Relaxed structures: Amm2 BaTiO3(010) on Pca21 HfO2(110)

3 cells of BaTiO3(010) on 2 of HfO2(110), with [10-1] along [1-10]; the film is strained by +4.7% and +2.9% in the plane and −1.4% along its normal. The learned potential PET-MAD placed the film on the substrate, for up to three pairs of terminations. DFT then relaxed up to 6 Å on each side of the interface, with the rest of the substrate held and the rest of the film rigid, and the same atoms of each slab alone.

The interface (21 Ba, 40 Hf, 143 O and 21 Ti atoms), relaxed in r2SCAN+rVV10:
225
Lattice="0 7.2403 0 -10.0742 0 0 0 0 50.4" pbc="T T F"
O -6.673 0.472 6.617
O -1.636 0.472 6.617
O -8.86 3.314 6.585
O -3.823 3.314 6.585
O -6.254 3.242 6.76
O -1.217 3.242 6.76
Hf -10.042 4.904 7.028
Hf -5.005 4.904 7.028
Hf -5.096 1.577 7.062
Hf -0.059 1.577 7.062
O -9.226 6.813 7.108
O -4.189 6.813 7.108
O -6.809 5.319 7.919
O -1.772 5.319 7.919
Hf -7.547 3.36 8.338
Hf -2.51 3.36 8.338
Hf -7.533 7.155 8.361
Hf -2.496 7.155 8.361
O -8.802 1.675 8.687
O -3.765 1.675 8.687
O -6.259 1.631 8.796
O -1.222 1.631 8.796
O -9.323 4.509 8.788
O -4.286 4.509 8.788
O -6.851 3.944 10.209
O -1.814 3.944 10.209
O -8.816 6.786 10.161
O -3.778 6.786 10.161
O -6.296 6.698 10.302
O -1.259 6.698 10.302
Hf -10.053 1.244 10.474
Hf -5.016 1.244 10.474
Hf -5.059 5.037 10.621
Hf -0.022 5.037 10.621
O -9.371 3.073 11.07
O -4.334 3.073 11.07
O -6.862 1.577 11.514
O -1.824 1.577 11.514
Hf -7.553 6.875 12.021
Hf -2.515 6.875 12.021
Hf -7.553 3.377 12.148
Hf -2.515 3.377 12.148
O -8.813 5.201 12.294
O -3.776 5.201 12.294
O -9.38 0.687 12.369
O -4.343 0.687 12.369
O -6.295 5.086 12.404
O -1.258 5.086 12.404
O -6.862 0.195 13.845
O -1.824 0.195 13.845
O -8.813 3.036 13.81
O -3.776 3.036 13.81
O -6.295 2.921 13.92
O -1.258 2.921 13.92
Hf -10.071 4.745 14.065
Hf -5.034 4.745 14.065
Hf -10.071 1.247 14.193
Hf -5.034 1.247 14.193
O -9.38 6.545 14.699
O -4.343 6.545 14.699
O -6.862 5.05 15.132
O -1.824 5.05 15.132
Hf -7.553 3.107 15.638
Hf -2.515 3.107 15.638
Hf -7.553 6.85 15.765
Hf -2.515 6.85 15.765
O -8.813 1.434 15.911
O -3.776 1.434 15.911
O -6.295 1.319 16.021
O -1.258 1.319 16.021
O -9.38 4.16 15.986
O -4.343 4.16 15.986
O -8.813 6.509 17.427
O -3.776 6.509 17.427
O -6.862 3.668 17.462
O -1.824 3.668 17.462
O -6.295 6.394 17.537
O -1.258 6.394 17.537
Hf -10.071 0.978 17.683
Hf -5.034 0.978 17.683
Hf -10.071 4.721 17.81
Hf -5.034 4.721 17.81
O -4.333 2.773 18.269
O -9.384 2.779 18.373
O -1.812 1.265 18.724
O -6.831 1.313 18.785
Hf -7.527 6.59 19.248
Hf -2.553 6.562 19.228
Hf -2.539 3.044 19.334
Hf -7.563 3.099 19.458
O -3.775 4.889 19.499
O -8.824 4.95 19.496
O -4.303 0.427 19.603
O -1.27 4.737 19.602
O -9.29 0.46 19.674
O -6.305 4.759 19.713
O -3.758 2.741 20.979
O -1.666 6.975 20.986
O -1.208 2.573 21.119
O -6.766 7.089 21.055
Hf -0.071 4.526 21.206
O -6.319 2.633 21.254
O -8.782 3.024 21.315
Hf -0.006 0.911 21.517
Hf -4.998 0.988 21.477
Hf -5.003 4.367 21.468
O -4.313 6.217 21.839
O -9.277 6.147 22.019
O -1.634 4.718 22.492
Hf -2.448 2.74 22.81
O -6.667 4.744 22.819
Hf -2.576 6.521 22.873
Hf -7.505 6.627 22.88
O -3.619 1.09 22.96
O -8.729 1.161 23.046
Hf -7.477 2.764 23.101
O -4.168 3.701 23.248
O -1.196 0.725 23.279
O -6.194 1.005 23.294
O -8.905 3.953 24.279
O -1.413 3.038 24.574
O -3.401 5.88 24.598
O -7.511 6.786 24.908
O -6.941 2.535 25.162
Ti -0.211 4.065 25.48
Ba -9.845 0.661 25.593
Ti -6.388 0.874 25.599
Ba -6.301 4.862 25.863
O -1.17 5.621 25.943
O -4.626 0.464 26.028
Ba -3.405 2.85 26.05
Ti -3.006 6.483 26.201
O -0.214 3.026 27.005
O -2.088 0.684 27.18
O -7.103 0.588 27.284
O -8.619 5.452 27.31
O -3.716 5.32 27.359
O -5.398 3.099 27.591
O -9.612 0.556 28.619
Ba -8.031 2.933 28.616
Ti -8.13 6.558 28.591
Ti -1.35 1.694 28.711
O -2.715 2.927 28.691
Ba -1.17 5.303 28.703
Ba -4.752 0.631 28.761
Ti -4.799 4.238 28.85
O -6.185 5.439 28.767
O -1.999 0.608 30.022
O -7.038 0.707 30.126
O -0.311 3.028 30.083
O -8.757 5.458 30.065
O -3.644 5.482 30.136
O -5.328 3.088 30.218
Ba -9.684 0.593 31.503
O -4.477 0.557 31.504
Ti -6.433 1.777 31.503
O -7.835 2.971 31.504
Ba -2.967 3.006 31.503
Ti -9.791 4.191 31.503
Ba -6.326 5.42 31.503
O -1.119 5.384 31.504
Ti -3.075 6.604 31.503
O -7.026 0.648 32.881
O -1.989 0.648 32.921
O -5.347 3.062 32.921
O -0.31 3.061 32.881
O -8.705 5.475 32.921
O -3.668 5.475 32.881
O -9.514 0.557 34.299
Ba -4.646 0.593 34.298
Ti -1.396 1.777 34.298
Ba -8.005 3.006 34.298
O -2.798 2.971 34.299
Ti -4.754 4.191 34.298
O -6.156 5.384 34.299
Ba -1.288 5.42 34.298
Ti -8.112 6.604 34.298
O -7.026 0.648 35.716
O -1.989 0.648 35.676
O -5.347 3.061 35.676
O -0.31 3.062 35.716
O -8.705 5.475 35.676
O -3.668 5.475 35.716
Ba -9.684 0.593 37.093
O -4.477 0.557 37.094
Ti -6.433 1.777 37.093
O -7.835 2.971 37.094
Ba -2.967 3.006 37.093
Ti -9.791 4.191 37.093
Ba -6.326 5.42 37.093
O -1.119 5.384 37.094
Ti -3.075 6.604 37.093
O -7.026 0.648 38.471
O -1.989 0.648 38.511
O -5.347 3.062 38.511
O -0.31 3.061 38.471
O -8.705 5.475 38.511
O -3.668 5.475 38.471
O -9.526 0.54 39.916
Ba -4.631 0.609 39.853
Ti -1.399 1.773 39.917
Ba -7.989 3.022 39.853
O -2.81 2.954 39.916
Ti -4.758 4.186 39.917
O -6.168 5.367 39.916
Ba -1.273 5.436 39.853
Ti -8.116 6.6 39.917
O -7.037 0.647 41.163
O -0.321 3.06 41.163
O -3.679 5.474 41.163
O -1.923 0.723 41.375
O -5.281 3.136 41.375
O -8.639 5.549 41.375
O -4.443 0.619 42.636
Ti -6.492 1.633 42.584
O -7.801 3.032 42.636
Ti -9.851 4.046 42.584
O -1.085 5.446 42.636
Ti -3.134 6.46 42.584
Ba -9.659 0.629 42.773
Ba -2.943 3.043 42.773
Ba -6.301 5.456 42.773
O -7.098 0.565 43.806
O -0.382 2.979 43.806
O -3.74 5.392 43.806

The strained slab of Amm2 BaTiO3(010) alone (21 Ba, 63 O and 21 Ti atoms), relaxed in r2SCAN+rVV10:
105
Lattice="0 7.2403 0 -10.0742 0 0 0 0 33.6" pbc="T T F"
O -6.717 1.014 7.246
O -3.868 4.946 7.329
O -0.534 2.843 7.376
Ba -6.233 5.789 8.249
Ba -3.045 2.634 8.297
O -1.073 5.49 8.339
O -4.076 0.234 8.412
Ba -9.717 0.557 8.449
Ti -3.007 6.012 8.407
O -8.073 3.245 8.5
Ti -9.932 3.964 8.507
Ti -6.693 2.006 8.646
O -5.358 3.06 9.64
O -8.676 5.667 9.792
O -7.125 0.744 9.9
O -1.794 0.701 9.881
O -0.386 3.135 10.014
O -3.56 5.239 9.981
O -6.112 5.382 11.131
Ba -4.59 0.544 11.212
Ti -4.734 4.171 11.18
Ti -8.123 6.665 11.233
O -9.504 0.625 11.293
Ti -1.403 1.774 11.279
O -2.887 2.872 11.253
Ba -8.033 3.111 11.338
Ba -1.266 5.447 11.303
O -5.389 3.048 12.54
O -8.703 5.48 12.596
O -2.003 0.602 12.65
O -7.002 0.651 12.683
O -0.33 3.076 12.708
O -3.698 5.465 12.69
Ba -9.686 0.596 14.05
O -4.48 0.561 14.051
Ti -6.436 1.78 14.051
O -7.838 2.974 14.051
Ba -2.97 3.01 14.05
Ti -9.794 4.194 14.051
Ba -6.328 5.423 14.05
O -1.122 5.388 14.051
Ti -3.078 6.607 14.051
O -7.028 0.651 15.429
O -0.312 3.065 15.429
O -3.67 5.478 15.429
O -1.991 0.651 15.469
O -5.349 3.065 15.469
O -8.707 5.478 15.469
O -9.517 0.561 16.846
Ba -4.649 0.596 16.845
Ti -1.399 1.78 16.846
Ba -8.007 3.01 16.845
O -2.801 2.974 16.846
Ti -4.757 4.194 16.846
O -6.159 5.388 16.846
Ba -1.291 5.423 16.845
Ti -8.115 6.607 16.846
O -1.991 0.651 18.224
O -5.349 3.065 18.224
O -8.707 5.478 18.224
O -7.028 0.651 18.264
O -0.312 3.065 18.264
O -3.67 5.478 18.264
Ba -9.686 0.596 19.64
O -4.48 0.561 19.641
Ti -6.436 1.78 19.641
O -7.838 2.974 19.641
Ba -2.97 3.01 19.64
Ti -9.794 4.194 19.641
Ba -6.328 5.423 19.64
O -1.122 5.388 19.641
Ti -3.078 6.607 19.641
O -7.028 0.651 21.019
O -0.312 3.065 21.019
O -3.67 5.478 21.019
O -1.991 0.651 21.059
O -5.349 3.065 21.059
O -8.707 5.478 21.059
Ba -4.634 0.612 22.401
Ba -7.992 3.026 22.401
Ba -1.276 5.439 22.401
O -9.529 0.544 22.464
Ti -1.402 1.776 22.465
O -2.813 2.957 22.464
Ti -4.76 4.189 22.465
O -6.171 5.37 22.464
Ti -8.118 6.603 22.465
O -7.04 0.65 23.71
O -0.324 3.064 23.71
O -3.682 5.477 23.71
O -1.925 0.726 23.923
O -5.283 3.139 23.923
O -8.641 5.553 23.923
Ti -6.495 1.636 25.131
Ti -9.853 4.049 25.131
Ti -3.137 6.463 25.131
O -4.446 0.622 25.183
O -7.804 3.035 25.183
O -1.088 5.449 25.183
Ba -9.661 0.632 25.32
Ba -2.945 3.046 25.32
Ba -6.303 5.459 25.32
O -7.1 0.569 26.354
O -0.384 2.982 26.354
O -3.742 5.396 26.354

The interface (21 Ba, 40 Hf, 143 O and 21 Ti atoms), relaxed in r2SCAN+rVV10:
225
Lattice="0 7.2403 0 -10.0742 0 0 0 0 51.2" pbc="T T F"
O -7.279 5.448 6.622
O -2.242 5.448 6.622
Hf -7.733 3.586 7.388
Hf -2.696 3.586 7.388
O -8.729 1.646 7.509
O -6.272 1.599 7.507
O -3.692 1.646 7.509
O -1.235 1.599 7.507
Hf -7.48 7.216 7.556
Hf -2.443 7.216 7.556
O -9.501 4.338 7.668
O -4.464 4.338 7.668
O -8.838 6.777 9.009
O -3.801 6.777 9.009
Hf -10.068 1.331 9.132
Hf -5.031 1.331 9.132
O -6.934 4.017 9.094
O -1.897 4.017 9.094
O -6.289 6.713 9.163
O -1.252 6.713 9.163
Hf -10.07 5.002 9.449
Hf -5.033 5.002 9.449
O -9.409 3.06 9.97
O -4.372 3.06 9.97
O -6.886 1.602 10.325
O -1.849 1.602 10.325
Hf -7.582 6.926 10.908
Hf -2.545 6.926 10.908
Hf -7.568 3.368 11.039
Hf -2.531 3.368 11.039
O -9.385 0.696 11.215
O -4.348 0.696 11.215
O -8.808 5.207 11.162
O -3.771 5.207 11.162
O -6.296 5.075 11.264
O -1.259 5.075 11.264
O -6.862 0.195 12.712
O -1.824 0.195 12.712
O -8.813 3.036 12.677
O -3.776 3.036 12.677
O -6.295 2.921 12.787
O -1.258 2.921 12.787
Hf -10.071 4.745 12.932
Hf -5.034 4.745 12.932
Hf -10.071 1.247 13.06
Hf -5.034 1.247 13.06
O -9.38 6.545 13.566
O -4.343 6.545 13.566
O -6.862 5.05 13.999
O -1.824 5.05 13.999
Hf -7.553 3.107 14.505
Hf -2.515 3.107 14.505
Hf -7.553 6.85 14.632
Hf -2.515 6.85 14.632
O -8.813 1.434 14.778
O -3.776 1.434 14.778
O -6.295 1.319 14.888
O -1.258 1.319 14.888
O -9.38 4.16 14.853
O -4.343 4.16 14.853
O -6.862 3.668 16.329
O -1.824 3.668 16.329
O -8.813 6.509 16.294
O -3.776 6.509 16.294
O -6.295 6.394 16.404
O -1.258 6.394 16.404
Hf -10.071 0.978 16.55
Hf -5.034 0.978 16.55
Hf -10.071 4.721 16.677
Hf -5.034 4.721 16.677
O -9.38 2.778 17.183
O -4.343 2.778 17.183
O -6.862 1.283 17.616
O -1.824 1.283 17.616
Hf -7.553 6.581 18.122
Hf -2.515 6.581 18.122
Hf -7.553 3.083 18.25
Hf -2.515 3.083 18.25
O -8.813 4.907 18.395
O -3.776 4.907 18.395
O -9.38 0.393 18.47
O -4.343 0.393 18.47
O -6.295 4.792 18.506
O -1.258 4.792 18.506
O -3.773 2.773 19.896
O -6.887 7.056 19.912
O -1.766 7.075 19.915
O -1.234 2.693 20
O -8.797 2.783 19.957
O -6.317 2.702 20.136
Hf -5.16 0.885 20.244
Hf -5.014 4.444 20.186
Hf -10.025 4.462 20.155
Hf -10.05 0.968 20.308
O -4.308 6.252 20.665
O -9.369 6.27 20.848
O -1.594 4.758 21.521
Hf -2.482 2.819 21.72
O -6.622 4.834 21.745
Hf -2.58 6.623 21.84
Hf -7.486 2.763 21.912
O -6.42 0.84 22.016
O -1.33 1.077 21.965
O -3.857 1.206 21.966
O -8.897 1.246 22.102
O -4.153 3.922 22.12
O -9.125 4.037 22.23
Hf -7.81 6.571 22.223
O -4.036 6.245 23.287
O -6.28 2.794 23.538
O -1.436 6.485 23.492
Hf -5.057 0.7 23.614
O -1.491 2.96 23.557
Hf -5.372 4.7 23.593
Hf -0.395 4.778 23.578
O -9.108 6.446 23.779
Hf -0.382 1.024 23.898
O -6.46 6.43 24.004
O -8.923 1.818 25.073
O -4.034 1.213 25.187
O -0.037 4.231 25.421
O -5.104 4.25 25.509
O -2.499 5.643 25.521
O -1.319 0.92 25.691
Ba -2.59 3.318 26.261
Ti -2.818 7.034 26.393
Ti -9.092 3.007 26.492
O -7.635 4.08 26.67
Ba -9.408 6.485 26.663
Ba -6.048 1.693 26.792
Ti -5.893 5.17 26.932
O -4.677 6.539 26.925
O -8.77 1.735 27.861
O -0.253 4.067 28.042
O -7.098 6.505 27.997
O -1.936 6.534 28.031
O -3.708 1.823 28.163
O -5.324 4.115 28.238
Ba -1.006 1.578 29.427
Ti -0.931 5.174 29.354
O -9.566 6.44 29.426
Ti -7.681 0.341 29.482
O -6.316 1.556 29.455
Ti -4.177 2.917 29.513
Ba -7.792 4.001 29.522
O -2.757 4.08 29.49
Ba -4.291 6.563 29.529
O -0.286 4.117 30.81
O -7.041 6.493 30.814
O -8.725 1.688 30.872
O -3.659 1.739 30.885
O -5.34 4.129 30.919
O -1.988 6.575 30.902
Ti -2.584 0.421 32.269
O -1.181 1.615 32.269
Ba -6.049 1.65 32.268
Ti -9.3 2.834 32.269
O -7.898 4.028 32.269
Ba -2.691 4.064 32.268
Ti -5.942 5.248 32.269
O -4.539 6.442 32.269
Ba -9.407 6.477 32.268
O -8.707 1.705 33.647
O -5.349 4.119 33.647
O -1.991 6.532 33.647
O -3.67 1.705 33.686
O -0.312 4.119 33.686
O -7.028 6.532 33.686
Ti -7.621 0.421 35.064
O -6.218 1.615 35.064
Ba -1.012 1.65 35.063
Ti -4.263 2.834 35.064
O -2.86 4.028 35.064
Ba -7.728 4.064 35.063
Ti -0.905 5.248 35.064
O -9.577 6.442 35.064
Ba -4.37 6.477 35.063
O -3.67 1.705 36.442
O -0.312 4.119 36.442
O -7.028 6.532 36.442
O -8.707 1.705 36.481
O -5.349 4.119 36.481
O -1.991 6.532 36.481
Ti -2.584 0.421 37.859
O -1.181 1.615 37.859
Ba -6.049 1.65 37.858
Ti -9.3 2.834 37.859
O -7.898 4.028 37.859
Ba -2.691 4.064 37.858
Ti -5.942 5.248 37.859
O -4.539 6.442 37.859
Ba -9.407 6.477 37.858
O -8.707 1.705 39.237
O -5.349 4.119 39.237
O -1.991 6.532 39.237
O -3.67 1.705 39.276
O -0.312 4.119 39.276
O -7.028 6.532 39.276
Ba -1.027 1.666 40.618
Ba -7.743 4.079 40.618
Ba -4.385 6.493 40.618
Ti -7.617 0.417 40.683
O -6.207 1.598 40.682
Ti -4.259 2.83 40.683
O -2.849 4.011 40.682
Ti -0.901 5.244 40.683
O -9.565 6.425 40.682
O -8.696 1.704 41.928
O -5.338 4.118 41.928
O -1.98 6.531 41.928
O -3.736 1.78 42.141
O -0.378 4.193 42.141
O -7.094 6.607 42.141
Ti -2.524 0.277 43.349
Ti -9.24 2.69 43.349
Ti -5.882 5.103 43.349
O -1.215 1.676 43.401
O -7.931 4.089 43.401
O -4.573 6.503 43.401
Ba -6.074 1.686 43.538
Ba -2.716 4.1 43.538
Ba -9.432 6.513 43.538
O -8.635 1.623 44.571
O -5.277 4.036 44.571
O -1.919 6.449 44.571
